Relaxed crystal structures

NiGe2 (I4/mcm), relaxed in r2SCAN:
{"group": "I4/mcm", "cell": {"a": 5.798, "c": 5.116}, "sites": [["Ni", "4a", 0, 0, 0.25], ["Ge", "8h", 0.1593, 0.6593, 0]]}
